Relaxed structures: I-42d AgAlSe2(110) on Fm-3m CaF2(111)

2 cells of AgAlSe2(110) on 7 of CaF2(111), with [1-11] along [1-21]; the film is strained by +0.6% and −3.5% in the plane and +1.5% along its normal. The learned potential PET-MAD placed the film on the substrate, for up to three pairs of terminations. DFT then relaxed up to 6 Å on each side of the interface, with the rest of the substrate held and the rest of the film rigid, and the same atoms of each slab alone.

The interface (18 Ag, 18 Al, 42 Ca, 84 F and 36 Se atoms), relaxed in r2SCAN+rVV10:
198
Lattice="0 6.6465 0 -13.4308 -3.3233 0 0 0 50.4" pbc="T T F"
F -13.427 -3.321 6.519
F -11.508 0.002 6.519
F -7.67 0.002 6.519
F -3.833 0.002 6.519
F -9.589 3.325 6.519
F -5.752 3.325 6.519
F -1.914 3.325 6.519
Ca -11.51 -2.217 7.328
Ca -13.429 1.106 7.328
Ca -9.591 1.106 7.328
Ca -5.754 1.106 7.328
Ca -1.917 1.106 7.328
Ca -7.673 4.429 7.328
Ca -3.835 4.429 7.328
F -13.426 -1.108 8.118
F -9.589 -1.108 8.118
F -5.752 -1.108 8.118
F -11.508 2.216 8.118
F -7.67 2.216 8.118
F -3.833 2.216 8.118
F -1.914 5.539 8.118
F -11.512 -2.216 9.661
F -9.593 1.107 9.661
F -5.756 1.107 9.661
F -1.918 1.107 9.661
F -7.674 4.431 9.661
F -3.837 4.431 9.661
F 0 4.43 9.661
Ca -9.597 -1.108 10.445
Ca -5.76 -1.108 10.445
Ca -11.516 2.215 10.445
Ca -7.678 2.215 10.445
Ca -3.841 2.215 10.445
Ca -0.004 2.215 10.445
Ca -1.922 5.538 10.445
F -11.512 -0.002 11.233
F -7.675 -0.002 11.233
F -3.837 -0.002 11.233
F -9.593 3.322 11.233
F -5.756 3.322 11.233
F -1.919 3.322 11.233
F 0 6.645 11.233
F -9.593 -1.108 12.804
F -5.756 -1.108 12.804
F -11.512 2.216 12.804
F -7.675 2.216 12.804
F -3.837 2.216 12.804
F 0 2.215 12.804
F -1.919 5.539 12.804
Ca -11.512 0 13.588
Ca -7.675 0 13.588
Ca -3.837 0 13.588
Ca 0 0 13.588
Ca -9.593 3.323 13.588
Ca -5.756 3.323 13.588
Ca -1.919 3.323 13.588
F -11.512 -2.216 14.371
F -9.593 1.108 14.371
F -5.756 1.108 14.371
F -1.919 1.108 14.371
F -7.675 4.431 14.371
F -3.837 4.431 14.371
F 0 4.431 14.371
F -11.512 0 15.938
F -7.675 0 15.938
F -3.837 0 15.938
F 0 0 15.938
F -9.593 3.323 15.938
F -5.756 3.323 15.938
F -1.919 3.323 15.938
Ca -11.512 -2.216 16.721
Ca -9.593 1.108 16.721
Ca -5.756 1.108 16.721
Ca -1.919 1.108 16.721
Ca -7.675 4.431 16.721
Ca -3.837 4.431 16.721
Ca 0 4.431 16.721
F -9.593 -1.108 17.504
F -5.756 -1.108 17.504
F -11.512 2.216 17.504
F -7.675 2.216 17.504
F -3.837 2.216 17.504
F 0 2.215 17.504
F -1.919 5.539 17.504
F -9.58 1.128 19.045
F -11.504 -2.204 19.095
F -5.77 1.128 19.072
F -1.912 1.104 19.061
F -7.691 4.44 19.054
F -3.834 4.393 19.07
F -0.02 4.368 19.068
Ca -9.618 -1.094 19.839
Ca -5.775 -1.085 19.821
Ca -11.512 2.241 19.847
Ca -1.93 5.494 19.815
Ca -13.403 -1.15 19.945
Ca -7.65 2.218 19.853
Ca -3.846 2.193 19.874
F -7.738 -0.004 20.626
F -3.841 -0.007 20.554
F -11.474 0.132 20.629
F -5.777 3.412 20.636
F -0.049 6.538 20.569
F -1.928 3.196 20.727
F -9.523 3.286 20.655
F -5.775 -0.942 22.14
F -2.066 5.387 22.104
F -12.689 -1.541 22.186
F -9.699 -1.149 22.165
F -7.479 2.118 22.274
F -4.21 2.111 22.306
F -11.469 2.384 22.289
F -1.874 1.156 22.81
Ca -3.788 -0.068 22.886
Ca -0.117 6.485 22.892
Ca -7.814 -0.062 22.956
Ca -11.44 0.124 22.975
Ca -9.479 3.287 22.952
Ca -2.115 3.295 23.018
Ca -5.801 3.544 22.994
F -0.089 4.207 23.179
F -7.713 4.454 23.572
F -9.541 1.175 23.703
F -3.904 4.428 23.741
F -6.207 -0.067 24.62
F -0.012 0.998 24.917
Se -10.338 -1.697 25.424
Se -3.258 0.586 25.713
Al -5.551 0.458 26.138
Se -6.452 2.68 26.058
Al -12.561 -1.583 26.189
Se -13.161 0.767 26.164
Ag -9.004 3.039 26.587
Ag -2.198 5.042 26.572
Ag -9.195 -0.866 27.662
Se -6.539 -0.723 27.971
Al -5.762 3.676 28.121
Se -13.183 -2.604 28.223
Ag -2.395 0.935 28.169
Al -12.493 1.766 28.219
Se -3.38 3.45 28.311
Se -10.102 1.565 28.404
Se -6.707 2.632 30.071
Se -0.04 4.147 30.179
Al -9.092 2.657 30.296
Al -2.414 4.329 30.305
Se -9.683 -1.687 30.356
Ag -5.763 0.176 30.365
Ag -12.254 -1.531 30.476
Se -3.148 -0.067 30.475
Se -9.837 1.592 32.299
Se -3.122 3.254 32.299
Ag -12.455 1.793 32.415
Ag -5.74 3.455 32.415
Al -9.118 -0.658 32.462
Al -2.403 1.004 32.462
Se -6.742 -0.762 32.619
Se -0.026 0.899 32.619
Se -10.099 -1.597 34.426
Se -3.383 0.064 34.426
Al -12.475 -1.487 34.583
Al -5.76 0.174 34.583
Ag -9.095 2.618 34.629
Ag -2.38 4.28 34.629
Se -13.193 0.762 34.746
Se -6.477 2.424 34.746
Se -13.195 -2.562 36.589
Se -6.479 -0.9 36.589
Ag -9.097 -0.699 36.705
Ag -2.382 0.963 36.705
Al -12.476 1.835 36.753
Al -5.761 3.496 36.753
Se -10.1 1.73 36.91
Se -3.384 3.392 36.91
Se -6.728 2.578 38.755
Se -0.012 4.239 38.755
Ag -12.413 -1.517 38.885
Ag -5.697 0.145 38.885
Al -9.119 2.676 38.858
Al -2.404 4.338 38.858
Se -9.797 -1.71 39.028
Se -3.082 -0.048 39.028
Se -9.934 1.57 40.8
Se -3.219 3.231 40.8
Al -9.046 -0.631 41.045
Al -2.331 1.03 41.045
Se -13.366 -2.52 41.139
Se -6.651 -0.858 41.139
Ag -12.605 1.499 41.273
Ag -5.889 3.161 41.273
Al -12.24 -1 42.562
Al -5.525 0.662 42.562
Ag -8.608 2.866 42.605
Ag -1.893 4.528 42.605
Se -9.984 -1.504 43.031
Se -3.268 0.158 43.031
Se -13.101 0.753 43.741
Se -6.386 2.415 43.741

The strained slab of I-42d AgAlSe2(110) alone (18 Ag, 18 Al and 36 Se atoms), relaxed in r2SCAN+rVV10:
72
Lattice="0 6.6465 0 -13.4308 -3.3233 0 0 0 32" pbc="T T F"
Se -10.101 -1.702 6.836
Se -3.386 -0.041 6.836
Se -13.051 0.808 7.517
Se -6.336 2.47 7.518
Al -12.011 -1.256 7.999
Al -5.296 0.406 8
Ag -8.883 3.005 8.015
Ag -2.168 4.666 8.014
Ag -9.353 -0.931 9.206
Ag -2.638 0.731 9.206
Se -13.316 -2.563 9.473
Se -6.6 -0.901 9.474
Al -12.49 1.845 9.578
Al -5.775 3.507 9.579
Se -10.113 1.585 9.817
Se -3.398 3.246 9.817
Se -6.722 2.497 11.541
Se -0.007 4.158 11.541
Al -9.097 2.599 11.723
Al -2.382 4.261 11.723
Se -9.769 -1.767 11.806
Ag -12.385 -1.604 11.793
Se -3.054 -0.106 11.806
Ag -5.669 0.057 11.793
Se -9.84 1.528 13.708
Se -3.125 3.189 13.708
Ag -12.458 1.729 13.824
Ag -5.743 3.39 13.824
Al -9.121 -0.722 13.872
Al -2.406 0.939 13.872
Se -6.745 -0.827 14.028
Se -0.029 0.835 14.028
Se -10.102 -1.662 15.835
Se -3.386 -0.001 15.835
Al -12.478 -1.552 15.992
Al -5.763 0.11 15.992
Ag -9.098 2.553 16.038
Ag -2.383 4.215 16.038
Se -13.196 0.698 16.155
Se -6.48 2.359 16.155
Se -13.198 -2.627 17.998
Se -6.482 -0.965 17.998
Ag -9.1 -0.764 18.114
Ag -2.385 0.898 18.114
Al -12.479 1.77 18.162
Al -5.764 3.432 18.162
Se -10.102 1.665 18.319
Se -3.387 3.327 18.319
Se -6.731 2.513 20.164
Se -0.015 4.174 20.164
Ag -12.416 -1.581 20.294
Ag -5.7 0.08 20.294
Al -9.122 2.612 20.267
Al -2.407 4.273 20.267
Se -9.8 -1.775 20.437
Se -3.085 -0.113 20.437
Se -9.937 1.505 22.209
Se -3.222 3.167 22.209
Se -13.369 -2.585 22.548
Se -6.654 -0.923 22.548
Al -9.049 -0.696 22.454
Al -2.334 0.966 22.454
Ag -12.608 1.434 22.683
Ag -5.892 3.096 22.683
Al -12.243 -1.064 23.971
Al -5.528 0.597 23.971
Ag -8.611 2.801 24.014
Ag -1.896 4.463 24.014
Se -9.987 -1.568 24.44
Se -3.271 0.093 24.44
Se -13.104 0.688 25.15
Se -6.389 2.35 25.15
